Relaxed point defects in AlAuO2 (P63/mmc)

Each is one defect in a periodic cell, named by the atoms that it adds and removes. Nearby atoms may have rearranged, and its site needn't be the most stable one. Unless it was free, the lattice is the bulk crystal's, which may come from another functional.

One Au vacancy (Al24Au23O48, charge -1), loosely relaxed in r2SCAN:
95
Lattice="8.7001 5.023 0 0 10.046 0 0 0 12.2246" pbc="T T T"
Al 0.001 0.046 0.029
Al 1.413 2.492 0.03
Al 4.341 2.511 0.003
Al 2.892 5.02 0.004
Al 1.447 7.547 0.003
Al 4.358 7.534 0.002
Al 7.288 7.515 0.029
Al 5.807 10.043 0.003
Al 8.699 10.05 -0.001
Al 7.251 12.57 0.004
O 0.001 1.676 0.889
O 4.346 4.187 0.941
O 2.899 6.699 0.942
O 5.803 6.694 0.947
O 1.454 9.217 0.947
O 4.353 9.209 0.937
O 7.256 9.212 0.947
O 2.897 11.717 0.947
O 5.8 11.724 0.942
O 8.699 11.727 0.94
O 1.442 4.187 0.953
O 7.247 4.197 0.953
Au 2.833 1.675 3.053
Au 1.401 4.118 3.053
Au 4.347 4.184 3.053
Au 7.287 4.259 3.054
Au 2.896 6.69 3.053
Au 5.865 6.698 3.053
Au 7.289 9.148 3.054
Au 4.352 9.208 3.053
Au 1.418 9.273 3.052
Au 5.805 11.73 3.053
Au 8.697 11.725 3.053
O 0.001 1.674 5.218
O 1.442 4.185 5.153
O 4.347 4.185 5.165
O 7.247 4.194 5.154
O -0.001 6.701 5.167
O 2.9 6.697 5.164
O 5.804 6.692 5.159
O 1.454 9.214 5.159
O 4.354 9.207 5.169
O 7.257 9.21 5.16
O 2.897 11.715 5.158
O 5.8 11.721 5.164
Al 0.001 0.043 6.078
Al 1.413 2.489 6.078
Al 4.341 2.509 6.104
Al -0.001 5.024 6.109
Al 2.893 5.017 6.102
Al 5.799 5.023 6.108
Al 1.448 7.544 6.103
Al 4.359 7.531 6.104
Al 7.288 7.513 6.078
Al 2.902 10.045 6.108
Al 5.807 10.04 6.104
Al 7.252 12.567 6.102
O 2.889 3.343 7.041
O 5.796 3.346 7.043
O 1.451 5.865 7.044
O 4.345 5.857 7.046
O 2.905 8.367 7.047
O 5.813 8.365 7.044
O 4.357 10.881 7.047
O 7.25 10.89 7.047
O 8.699 13.408 7.041
O 0.002 3.379 7.071
O 7.224 5.843 7.071
O 1.479 10.868 7.072
Au 2.897 3.348 9.166
Au 5.795 3.346 9.166
Au 0.003 3.363 9.166
Au 1.449 5.867 9.166
Au 4.347 5.861 9.166
Au 7.245 5.854 9.166
Au 2.904 8.372 9.165
Au 5.806 8.368 9.166
Au 1.458 10.879 9.166
Au 4.354 10.883 9.166
Au 7.252 10.887 9.166
Au 8.698 13.404 9.165
O 2.888 3.346 11.291
O 5.796 3.349 11.287
O 0.001 3.382 11.261
O 7.224 5.846 11.26
O 1.45 5.868 11.287
O 4.344 5.86 11.285
O 2.904 8.37 11.284
O 5.812 8.367 11.288
O 1.477 10.87 11.259
O 4.356 10.884 11.284
O 7.249 10.893 11.285
O 8.698 13.41 11.29
Al 5.799 5.026 12.223
Al 2.901 10.048 12.222

One interstitial O atom (Al24Au24O49, charge -2), loosely relaxed in r2SCAN:
97
Lattice="8.7001 5.023 0 0 10.046 0 0 0 12.2246" pbc="T T T"
Al 8.689 5.028 0.489
O 0.001 1.855 0.827
O 1.595 9.124 0.838
O 7.093 14.139 0.817
O 2.899 1.677 0.923
O 1.453 4.218 0.905
O 4.32 4.175 0.898
O 2.921 6.682 0.898
O 5.797 6.698 0.93
O 4.373 9.198 0.899
O 7.244 9.24 0.898
O 5.773 11.701 0.905
O 8.697 11.719 0.924
O 8.662 5.033 2.352
Au 2.859 1.653 3.041
Au 4.28 4.154 3.033
Au 1.46 4.269 3.033
Au 0.001 6.743 3.041
Au 2.962 6.664 3.031
Au 5.853 6.667 3.043
Au 4.431 9.174 3.03
Au 7.245 9.273 3.033
Au 5.733 11.664 3.033
Au 0.015 1.977 3.119
Au 1.682 9.071 3.112
Au 6.987 14.064 3.122
O 2.883 1.665 5.177
O 1.45 4.199 5.173
O 4.341 4.179 5.178
O -0.001 6.716 5.177
O 2.912 6.692 5.178
O 5.818 6.686 5.173
O 4.361 9.201 5.178
O 7.252 9.219 5.179
O 5.789 11.714 5.171
O 0.001 1.682 5.29
O 1.459 9.204 5.281
O 7.245 14.227 5.295
Al 1.443 2.51 6.135
Al 4.337 2.503 6.099
Al 0 5.037 6.099
Al 2.901 5.024 6.102
Al 5.806 5.016 6.136
Al 1.455 7.54 6.134
Al 4.362 7.527 6.098
Al 7.259 7.533 6.135
Al 2.897 10.039 6.134
Al 5.8 10.045 6.101
Al 7.248 12.564 6.136
Al 0 0 6.168
O 2.892 3.351 7.043
O 1.454 5.865 7.044
O 4.355 5.854 7.046
O 5.808 8.37 7.045
O 4.349 10.876 7.044
O 7.245 10.889 7.044
O 0.003 3.391 7.065
O 7.234 5.871 7.117
O 0.005 8.351 7.115
O 2.935 8.352 7.065
O 1.468 10.89 7.114
O 5.763 13.37 7.065
Au 0.003 3.384 9.141
Au 2.927 8.356 9.142
Au 5.772 13.377 9.14
Au 1.437 0.83 9.215
Au 2.887 3.352 9.151
Au 1.452 5.869 9.154
Au 4.354 5.855 9.153
Au 7.265 5.852 9.218
Au 0 8.384 9.214
Au 5.808 8.369 9.153
Au 4.341 10.871 9.154
Au 7.245 10.887 9.151
O 5.731 3.308 11.201
O -0.001 3.425 11.203
O 2.958 8.337 11.206
O 1.492 0.862 11.28
O 2.888 3.356 11.255
O 1.457 5.865 11.256
O 4.349 5.852 11.255
O 7.203 5.889 11.282
O 0.001 8.319 11.277
O 5.806 8.376 11.256
O 4.347 10.873 11.256
O 7.237 10.888 11.254
Al 1.439 2.526 12.161
Al 4.331 2.502 12.203
Al 2.898 5.025 12.201
Al 5.79 5.008 12.163
Al 1.463 7.536 12.164
Al 4.364 7.526 12.206
Al 7.257 7.55 12.165
Al 2.904 10.033 12.165
Al 5.797 10.047 12.201
Al 8.698 10.066 12.204
Al 7.232 12.558 12.158

One interstitial O atom (Al24Au24O49, charge -1, atomic moments summing to 1 μB), loosely relaxed in r2SCAN:
97
Lattice="8.7001 5.023 0 0 10.046 0 0 0 12.2246" pbc="T T T"
Al 8.663 5.04 0.409
O 2.897 1.681 0.933
O 0.02 1.869 0.875
O 1.455 4.225 0.917
O 4.318 4.177 0.912
O 2.912 6.69 0.906
O 5.797 6.697 0.945
O 1.555 9.148 0.893
O 4.362 9.2 0.905
O 7.24 9.238 0.912
O 5.766 11.694 0.916
O 8.691 11.718 0.935
O 7.085 14.114 0.873
O 8.533 5.108 2.398
Au 2.874 1.659 3.044
Au 4.283 4.167 3.04
Au 1.479 4.291 3.04
Au 2.959 6.664 3.036
Au 5.854 6.668 3.049
Au 4.407 9.173 3.036
Au 7.233 9.277 3.04
Au 5.723 11.641 3.04
Au 8.693 11.758 3.045
Au 0.05 2.015 3.061
Au 1.634 9.106 3.104
Au 6.97 14.014 3.061
O 0.015 1.684 5.22
O 1.46 4.199 5.162
O 4.35 4.176 5.167
O 0.008 6.708 5.167
O 2.918 6.69 5.18
O 5.824 6.684 5.163
O 1.472 9.197 5.242
O 4.366 9.197 5.179
O 7.259 9.214 5.168
O 2.895 11.709 5.168
O 5.793 11.706 5.161
O 7.249 14.215 5.221
Al 1.452 2.505 6.123
Al 0.007 5.03 6.1
Al 2.911 5.022 6.105
Al 5.818 5.012 6.12
Al 1.464 7.535 6.131
Al 4.367 7.525 6.104
Al 7.269 7.527 6.121
Al 0.009 10.041 6.133
Al 2.907 10.035 6.131
Al 5.806 10.038 6.105
Al 4.348 12.548 6.1
Al 7.257 12.56 6.122
O 2.901 3.346 7.039
O 4.368 5.849 7.044
O 1.458 5.858 7.046
O 5.819 8.362 7.045
O 4.356 10.877 7.046
O 7.253 10.885 7.039
O 0.011 3.372 7.054
O 7.255 5.858 7.083
O 0.007 8.357 7.089
O 2.933 8.353 7.069
O 1.466 10.884 7.089
O 5.786 13.375 7.053
Au 2.896 3.344 9.149
Au 0 3.368 9.141
Au 7.248 10.889 9.149
Au 5.78 13.38 9.139
Au 1.451 5.87 9.156
Au 4.368 5.856 9.154
Au 7.268 5.851 9.224
Au 0.001 8.379 9.212
Au 2.917 8.361 9.155
Au 5.813 8.358 9.155
Au 1.446 10.878 9.21
Au 4.343 10.878 9.156
O 5.743 3.318 11.217
O 2.932 8.352 11.23
O 8.698 8.433 11.218
O 1.465 0.857 11.3
O 2.89 3.36 11.257
O 1.449 5.871 11.261
O 4.354 5.857 11.262
O 7.245 5.862 11.337
O 5.804 8.367 11.262
O 4.339 10.876 11.26
O 7.234 10.885 11.257
O 8.69 13.372 11.303
Al 1.45 2.535 12.164
Al 4.33 2.504 12.206
Al 2.895 5.033 12.203
Al 5.781 5.008 12.183
Al 1.452 7.544 12.184
Al 4.355 7.53 12.211
Al 7.253 7.556 12.185
Al 2.892 10.038 12.182
Al 5.788 10.042 12.202
Al 8.696 10.064 12.207
Al 7.227 12.544 12.165

One interstitial Al atom (Al25Au24O48, charge +3), loosely relaxed in r2SCAN:
97
Lattice="8.7001 5.023 0 0 10.046 0 0 0 12.2246" pbc="T T T"
Al 1.459 2.534 0.021
Al 4.345 2.511 0.021
Al 2.896 5.024 0.021
Al 5.767 5.023 0.025
Al 1.46 7.51 0.018
Al 4.345 7.534 0.02
Al 7.231 7.557 0.024
Al 2.922 10.044 0.017
Al 5.795 10.044 0.021
Al 8.695 10.046 0.021
Al 7.232 12.532 0.022
O 2.871 1.658 0.956
O 1.444 4.191 0.967
O 4.341 4.179 0.973
O 7.212 4.165 1.014
O 2.9 6.696 0.966
O 5.818 6.684 0.961
O 8.697 6.737 1.012
O 1.484 9.186 1.003
O 4.348 9.205 0.965
O 7.249 9.215 0.972
O 5.789 11.717 0.969
O 8.697 11.747 0.957
Al 0.004 10.043 1.486
Au 2.892 1.67 3.074
Au 1.458 4.225 3.078
Au 4.314 4.171 3.085
Au 2.928 6.674 3.082
Au 5.802 6.697 3.077
Au 4.381 9.196 3.08
Au 7.247 9.244 3.085
Au 5.77 11.699 3.079
Au 8.699 11.732 3.074
Au 7.138 4.124 3.175
Au 8.695 6.826 3.175
Au 1.567 9.141 3.174
O 0.002 1.68 5.221
O 2.904 1.677 5.18
O 1.452 4.188 5.185
O 4.349 4.184 5.186
O 7.247 4.184 5.22
O 0.002 6.696 5.179
O 2.904 6.698 5.188
O 5.799 6.7 5.179
O 1.456 9.208 5.225
O 4.353 9.209 5.188
O 7.253 9.214 5.187
O 5.799 11.72 5.184
Al 0.003 0.001 6.131
Al 1.461 2.526 6.134
Al 4.352 2.512 6.133
Al 0.003 5.024 6.133
Al 2.902 5.025 6.134
Al 5.787 5.025 6.133
Al 1.461 7.522 6.132
Al 4.353 7.535 6.133
Al 7.244 7.548 6.133
Al 2.918 10.047 6.133
Al 5.802 10.046 6.134
Al 7.245 12.544 6.133
O 7.249 5.862 7.041
O 0.002 8.369 7.043
O 1.457 10.886 7.047
O 5.801 3.348 7.086
O 0.002 3.352 7.086
O 2.905 3.351 7.084
O 1.451 5.857 7.081
O 4.351 5.862 7.08
O 2.906 8.371 7.086
O 5.801 8.373 7.079
O 4.355 10.887 7.082
O 7.253 10.882 7.083
Au 7.135 5.927 9.091
Au 0.003 8.239 9.09
Au 1.56 10.943 9.092
Au 0.001 3.34 9.192
Au 2.928 3.372 9.189
Au 5.807 3.352 9.193
Au 1.452 5.822 9.183
Au 4.309 5.872 9.187
Au 2.893 8.376 9.189
Au 5.768 8.398 9.186
Au 7.242 10.846 9.19
Au 4.382 10.899 9.183
Al 8.688 5.024 10.779
O 1.479 0.856 11.251
O 2.902 3.35 11.299
O 5.82 3.363 11.312
O 1.442 5.853 11.296
O 4.343 5.863 11.302
O 7.207 5.881 11.264
O 8.694 8.343 11.311
O 2.873 8.384 11.304
O 5.791 8.371 11.302
O 4.35 10.889 11.295
O 7.246 10.876 11.3
O 8.695 13.353 11.254

One interstitial Al atom (Al25Au24O48, charge +1), relaxed in r2SCAN:
97
Lattice="8.7001 5.023 0 0 10.046 0 0 0 12.2246" pbc="T T T"
Al 0.002 5.033 0.017
Al 2.9 5.021 0.025
Al 4.362 7.529 0.015
Al 5.804 10.05 0.025
Al 4.345 12.553 0.017
O 0 1.522 0.646
O 7.381 4.264 0.651
O 1.346 9.272 0.738
O 0.005 6.745 0.94
O 5.837 6.678 0.92
O 2.862 11.695 0.942
O 1.437 4.164 0.976
O 4.37 4.183 0.973
O 2.898 6.707 0.971
O 4.341 9.207 0.971
O 7.263 9.196 0.97
O 5.814 11.745 0.978
Al 8.677 5.039 1.647
Au 1.431 4.157 3.068
Au 4.358 4.176 3.071
Au 0.003 6.747 3.064
Au 2.908 6.675 3.071
Au 5.832 6.68 3.067
Au 4.367 9.211 3.07
Au 7.255 9.209 3.072
Au 2.858 11.693 3.063
Au 5.812 11.755 3.068
Au 1.536 9.152 3.245
Au 7.22 4.194 3.294
Au 8.676 6.725 3.293
O 2.88 1.665 5.172
O 1.434 4.184 5.162
O 4.344 4.18 5.166
O 2.901 6.697 5.168
O 5.803 6.693 5.197
O 4.346 9.202 5.167
O 7.249 9.213 5.169
O 5.791 11.729 5.16
O 8.695 11.736 5.175
O 7.233 4.179 5.42
O 8.693 6.711 5.42
O 1.448 9.205 5.367
Al 4.328 2.503 6.119
Al 2.892 5.021 6.113
Al 4.36 7.525 6.122
Al 5.794 10.048 6.113
Al 8.693 10.064 6.121
Al 1.442 2.529 6.174
Al 5.775 5.014 6.178
Al 8.693 5.023 6.231
Al 1.462 7.525 6.162
Al 7.242 7.555 6.179
Al 2.911 10.034 6.16
Al 7.228 12.55 6.175
O 5.729 3.31 7.106
O 2.89 3.356 7.053
O 1.454 5.857 7.053
O 4.331 5.85 7.064
O 7.201 5.885 7.11
O 0.006 8.323 7.103
O 2.95 8.34 7.095
O 5.795 8.388 7.064
O 8.695 8.448 7.107
O 1.492 10.897 7.102
O 4.351 10.877 7.05
O 7.234 10.883 7.055
Au 7.185 5.896 9.098
Au 0.007 8.301 9.103
Au 1.515 10.912 9.101
Au 0.002 3.382 9.187
Au 2.909 3.368 9.181
Au 1.46 5.849 9.178
Au 4.326 5.859 9.18
Au 2.924 8.357 9.185
Au 5.789 8.39 9.179
Au 4.368 10.88 9.178
Au 7.237 10.865 9.182
Au 5.771 13.374 9.187
O 7.138 5.926 11.109
O 0.023 8.268 11.129
O 1.557 10.919 11.128
O 0.003 3.384 11.285
O 2.908 3.359 11.315
O 1.459 5.846 11.314
O 4.329 5.857 11.304
O 2.925 8.358 11.294
O 5.793 8.394 11.302
O 4.369 10.886 11.315
O 7.246 10.876 11.314
O 5.773 13.377 11.287
Al 8.686 5.036 11.478
Al 1.457 2.517 12.182
Al 5.785 5.027 12.179
Al 1.464 7.522 12.194
Al 7.241 7.549 12.178
Al 2.92 10.043 12.194
Al 7.251 12.553 12.183

One interstitial Al atom (Al25Au24O48, charge +2, atomic moments summing to 0.8 μB), loosely relaxed in r2SCAN:
97
Lattice="8.7001 5.023 0 0 10.046 0 0 0 12.2246" pbc="T T T"
Al 1.457 2.53 0.021
Al 4.346 2.51 0.02
Al 2.897 5.024 0.021
Al 5.775 5.023 0.024
Al 1.458 7.516 0.018
Al 4.347 7.534 0.02
Al 7.235 7.553 0.024
Al 2.918 10.044 0.018
Al 5.797 10.044 0.021
Al 8.697 10.046 0.02
Al 7.236 12.539 0.022
O 2.881 1.665 0.957
O 1.447 4.191 0.966
O 4.341 4.181 0.969
O 7.209 4.163 0.991
O 2.9 6.695 0.964
O 5.81 6.689 0.961
O 8.697 6.741 0.988
O 1.486 9.186 0.982
O 4.35 9.206 0.964
O 7.248 9.214 0.969
O 5.791 11.717 0.967
O 8.697 11.737 0.957
Al 0.001 10.044 1.467
Au 2.893 1.67 3.074
Au 1.45 4.212 3.077
Au 4.326 4.173 3.082
Au 2.921 6.68 3.079
Au 5.8 6.695 3.077
Au 4.376 9.199 3.079
Au 7.247 9.238 3.082
Au 5.776 11.701 3.078
Au 8.698 11.725 3.074
Au 7.152 4.135 3.183
Au 8.695 6.806 3.184
Au 1.546 9.153 3.181
O 0 1.688 5.242
O 2.91 1.681 5.18
O 1.452 4.189 5.186
O 4.347 4.186 5.187
O 7.24 4.181 5.241
O 0.001 6.687 5.18
O 2.901 6.696 5.188
O 5.79 6.704 5.181
O 1.461 9.204 5.243
O 4.353 9.21 5.188
O 7.25 9.213 5.187
O 5.799 11.719 5.185
Al 0.001 0.001 6.133
Al 1.458 2.525 6.133
Al 4.351 2.512 6.133
Al 0.001 5.024 6.132
Al 2.901 5.024 6.133
Al 5.787 5.025 6.134
Al 1.458 7.524 6.132
Al 4.351 7.535 6.132
Al 7.243 7.547 6.134
Al 2.915 10.047 6.132
Al 5.801 10.046 6.133
Al 7.244 12.546 6.133
O 1.462 0.844 7.027
O 7.24 5.867 7.025
O 0.001 8.361 7.025
O 5.791 3.344 7.086
O 0.001 3.361 7.086
O 2.903 3.352 7.081
O 1.452 5.858 7.079
O 4.348 5.861 7.078
O 2.911 8.366 7.085
O 5.799 8.375 7.078
O 4.355 10.885 7.08
O 7.25 10.882 7.081
Au 7.147 5.919 9.087
Au 0.002 8.262 9.084
Au 1.544 10.934 9.085
Au 0 3.344 9.191
Au 2.922 3.362 9.19
Au 5.803 3.352 9.192
Au 1.449 5.83 9.185
Au 4.328 5.871 9.188
Au 2.9 8.372 9.189
Au 5.779 8.385 9.188
Au 4.374 10.896 9.186
Au 7.248 10.854 9.19
Al 8.691 5.025 10.8
O 1.484 0.859 11.276
O 2.902 3.351 11.3
O 5.812 3.357 11.31
O 1.446 5.854 11.298
O 4.344 5.861 11.303
O 7.207 5.882 11.286
O 2.884 8.379 11.304
O 5.794 8.373 11.302
O 8.697 8.354 11.309
O 4.352 10.886 11.297
O 7.247 10.878 11.301
O 8.696 13.351 11.279

One interstitial Au atom (Al24Au25O48, charge +1), loosely relaxed in r2SCAN:
97
Lattice="8.7001 5.023 0 0 10.046 0 0 0 12.2246" pbc="T T T"
O 8.681 6.725 0.762
O 1.466 9.175 0.76
O 1.435 4.187 0.937
O 7.233 4.175 0.925
O 2.908 6.667 0.91
O 5.797 6.683 0.933
O 4.35 9.194 0.932
O 7.231 9.231 0.911
O 2.892 11.714 0.944
O 8.689 11.727 0.937
O 4.341 4.169 0.955
O 5.785 11.722 0.956
Au 0.729 10.461 2.365
Au 4.374 4.109 3.043
Au 1.45 4.179 3.028
Au 3.031 6.413 3.011
Au 5.764 6.671 3.029
Au 4.379 9.22 3.026
Au 7.11 9.489 3.011
Au 8.684 11.728 3.029
Au 5.764 11.793 3.044
Au 2.929 1.693 3.076
Au 7.212 4.17 3.057
Au 8.293 7.344 3.431
Au 1.848 8.561 3.435
O 1.432 4.18 5.144
O 4.339 4.17 5.13
O 4.34 9.202 5.148
O 5.781 11.726 5.13
O 8.69 11.735 5.147
O 2.883 1.667 5.171
O 7.244 4.186 5.159
O 2.906 6.67 5.165
O 5.799 6.686 5.151
O 7.231 9.236 5.164
O 0.012 1.642 5.383
O 1.428 9.241 5.384
Al 4.335 2.507 6.105
Al 2.887 5.018 6.104
Al 5.784 5.009 6.104
Al 4.352 7.516 6.104
Al 5.789 10.042 6.104
Al 8.683 10.061 6.103
Al 7.228 12.557 6.104
Al 1.445 2.514 6.169
Al 8.684 5.017 6.202
Al 1.438 7.534 6.184
Al 7.242 7.529 6.184
Al 2.899 10.046 6.172
O 5.775 3.338 7.026
O 2.898 3.36 7.035
O 4.344 5.837 7.032
O 1.436 5.857 7.038
O 5.791 8.365 7.042
O 4.358 10.882 7.036
O 7.227 10.895 7.03
O 1.489 0.863 7.14
O 7.194 5.829 7.088
O 2.94 8.335 7.077
O 8.686 8.427 7.077
O 8.644 13.366 7.087
Au 1.466 0.847 9.175
Au 5.779 3.336 9.154
Au 2.898 3.357 9.159
Au 4.343 5.846 9.151
Au 7.222 5.846 9.159
Au 1.439 5.859 9.158
Au 2.915 8.35 9.161
Au 5.793 8.365 9.158
Au 8.688 8.395 9.162
Au 4.353 10.88 9.159
Au 7.233 10.882 9.151
Au 8.674 13.377 9.158
O 7.203 5.837 11.231
O 2.934 8.333 11.241
O 8.685 8.418 11.242
O 1.482 10.901 11.221
O 8.658 13.363 11.232
O 2.894 3.349 11.283
O 5.774 3.333 11.282
O 4.35 5.831 11.271
O 1.437 5.855 11.275
O 5.793 8.361 11.272
O 4.349 10.878 11.282
O 7.227 10.896 11.273
Al 8.69 15.061 12.044
Al 1.434 2.527 12.169
Al 4.335 2.502 12.213
Al 2.891 5.016 12.197
Al 5.787 5.006 12.206
Al 1.45 7.518 12.186
Al 4.352 7.512 12.197
Al 7.238 7.54 12.187
Al 2.908 10.022 12.17
Al 5.792 10.042 12.197
Al 8.682 10.056 12.198
Al 7.23 12.554 12.206

O in place of one Al atom (Al23Au24O49, charge -3), loosely relaxed in r2SCAN:
96
Lattice="8.7001 5.023 0 0 10.046 0 0 0 12.2246" pbc="T T T"
Al 0.026 5.04 0.019
Al 2.915 5.015 0.015
Al 1.426 7.57 0.006
Al 7.305 7.575 0.049
Al 5.774 10.038 0.016
Al 4.329 12.506 0.023
Al 7.274 12.556 0.013
Al 5.825 4.903 0.163
O 2.942 6.67 0.943
O 5.832 6.69 0.926
O 0.014 1.947 1.018
O 1.485 4.224 0.966
O 4.3 4.152 0.986
O 0.017 6.659 0.98
O 1.613 9.089 1.005
O 4.356 9.18 0.953
O 7.236 9.244 0.958
O 5.74 11.631 0.97
O 2.891 11.708 0.97
O 6.97 13.921 1.17
Au 0.017 1.678 3.018
Au 2.924 6.693 3.044
Au 5.824 6.68 3.029
Au 1.459 9.191 3.022
Au 4.353 9.186 3.045
Au 1.467 4.196 3.054
Au 4.347 4.168 3.08
Au 0.017 6.678 3.073
Au 7.262 9.208 3.05
Au 2.904 11.708 3.063
Au 5.785 11.685 3.063
Au 7.244 14.163 3.116
O 0.037 1.668 5.14
O 1.478 4.189 5.186
O 4.369 4.178 5.198
O 0.02 6.694 5.203
O 2.916 6.695 5.185
O 5.804 6.699 5.15
O 1.47 9.204 5.161
O 4.365 9.214 5.18
O 7.27 9.217 5.174
O 2.926 11.721 5.193
O 5.82 11.719 5.206
O 7.28 14.21 5.185
Al 1.472 2.508 6.114
Al 0.024 5.02 6.127
Al 2.921 5.024 6.132
Al 5.813 5.014 6.094
Al 1.468 7.536 6.125
Al 4.368 7.535 6.111
Al 7.274 7.539 6.064
Al 0.037 10.036 6.079
Al 2.916 10.047 6.118
Al 5.819 10.045 6.126
Al 4.374 12.554 6.143
Al 7.274 12.555 6.148
O 7.277 5.845 6.939
O 0.018 3.338 7.035
O 5.824 8.365 7.038
O 2.92 3.349 7.068
O 1.474 5.861 7.068
O 4.379 5.865 7.055
O 0.026 8.388 7.071
O 2.918 8.374 7.053
O 1.458 10.878 7.05
O 4.366 10.878 7.07
O 7.273 10.876 7.072
O 5.827 13.403 7.076
Au 7.285 5.972 8.946
Au 1.467 0.849 9.19
Au 0.042 3.393 9.187
Au 2.934 3.356 9.205
Au 5.824 3.365 9.229
Au 1.479 5.874 9.203
Au 4.392 5.86 9.209
Au 0.007 8.376 9.213
Au 2.903 8.365 9.178
Au 5.793 8.411 9.188
Au 4.354 10.894 9.202
Au 7.263 10.886 9.211
O 7.198 6.434 10.847
O 1.631 0.954 11.204
O 0.002 8.058 11.21
O 0.055 3.443 11.285
O 2.926 3.365 11.307
O 1.502 5.837 11.299
O 4.399 5.823 11.318
O 2.914 8.346 11.265
O 5.762 8.43 11.297
O 7.231 10.842 11.312
O 4.344 10.856 11.295
O 5.752 13.299 11.315
O 7.42 5.248 11.662
Al 1.427 2.47 12.219
Al 4.365 7.522 12.221
Al 2.811 10.032 12.222

O in place of one Au atom (Al24Au23O49, charge -1), loosely relaxed in r2SCAN:
96
Lattice="8.7001 5.023 0 0 10.046 0 0 0 12.2246" pbc="T T T"
Al 4.354 2.513 0.001
Al 2.902 5.027 0.002
Al 5.804 5.027 0.006
Al 1.45 7.531 0.001
Al 4.346 7.535 0.001
Al 2.895 10.048 0.005
Al 5.797 10.049 0.001
Al 8.698 10.041 0.005
Al 7.248 12.554 0.002
O 0 1.674 0.911
O 2.895 1.679 0.932
O 1.449 4.177 0.938
O 4.351 4.187 0.933
O 7.257 4.191 0.938
O 2.899 6.697 0.932
O 5.805 6.701 0.931
O 1.444 9.211 0.931
O 4.348 9.21 0.93
O 7.249 9.203 0.93
O 5.8 11.722 0.932
O 8.699 11.718 0.932
O 8.698 6.699 2.414
Au 2.837 1.681 3.061
Au 1.41 4.124 3.061
Au 4.348 4.186 3.058
Au 7.282 4.252 3.061
Au -0.001 6.699 3.057
Au 2.896 6.689 3.057
Au 5.861 6.698 3.062
Au 4.35 9.209 3.057
Au 7.285 9.153 3.062
Au 1.417 9.266 3.062
Au 5.802 11.732 3.057
O 0.001 1.674 5.238
O 1.442 4.187 5.167
O 4.347 4.184 5.175
O 7.245 4.192 5.167
O -0.001 6.701 5.176
O 2.9 6.697 5.177
O 5.801 6.69 5.174
O 1.456 9.213 5.175
O 4.353 9.207 5.177
O 7.257 9.212 5.175
O 2.9 11.714 5.174
O 5.8 11.721 5.177
Al 0.001 0.041 6.083
Al 1.415 2.49 6.083
Al 4.341 2.508 6.107
Al 2.892 5.018 6.105
Al 5.798 5.023 6.115
Al 1.449 7.544 6.106
Al 4.359 7.53 6.107
Al 7.286 7.514 6.083
Al 2.902 10.045 6.115
Al 5.808 10.041 6.107
Al 8.699 10.048 6.115
Al 7.251 12.567 6.105
O 2.889 3.344 7.047
O 5.811 8.366 7.049
O 8.698 13.407 7.047
O 5.794 3.345 7.053
O 0.002 3.382 7.082
O 7.222 5.842 7.082
O 1.451 5.867 7.053
O 4.343 5.856 7.056
O 2.907 8.366 7.056
O 1.48 10.867 7.083
O 4.358 10.88 7.056
O 7.25 10.892 7.056
Au 2.902 3.347 9.152
Au 5.797 3.348 9.165
Au 0.001 3.355 9.172
Au 1.447 5.86 9.165
Au 4.351 5.86 9.165
Au 7.248 5.857 9.172
Au 0 8.374 9.152
Au 2.901 8.372 9.165
Au 5.799 8.371 9.153
Au 1.455 10.879 9.173
Au 4.35 10.884 9.165
Au 7.253 10.882 9.165
O 1.438 0.844 11.283
O 0.001 3.335 11.283
O 2.907 3.355 11.274
O 5.805 3.353 11.281
O 1.449 5.854 11.281
O 4.354 5.861 11.279
O 7.262 5.865 11.284
O 2.896 8.373 11.278
O 5.792 8.376 11.271
O 4.346 10.886 11.278
O 7.25 10.88 11.278
O 8.697 13.386 11.273
Al 1.474 2.525 12.214
Al 7.225 7.549 12.213
Al 0 10.018 12.214
